Relaxed structures: bilayer TiTeSe4

The layers stand free in vacuum.

One layer alone (4 Se, 1 Te and 1 Ti atoms), relaxed in r2SCAN+rVV10:
6
Lattice="3.7349 0 0 0 6.6647 0 0 0 25.92" pbc="T T F"
Se 1.867 2.122 14.423
Se 0 5.729 14.505
Ti 1.867 0.086 15.989
Te 0 3.417 15.991
Se 0 1.1 17.475
Se 1.867 4.709 17.558
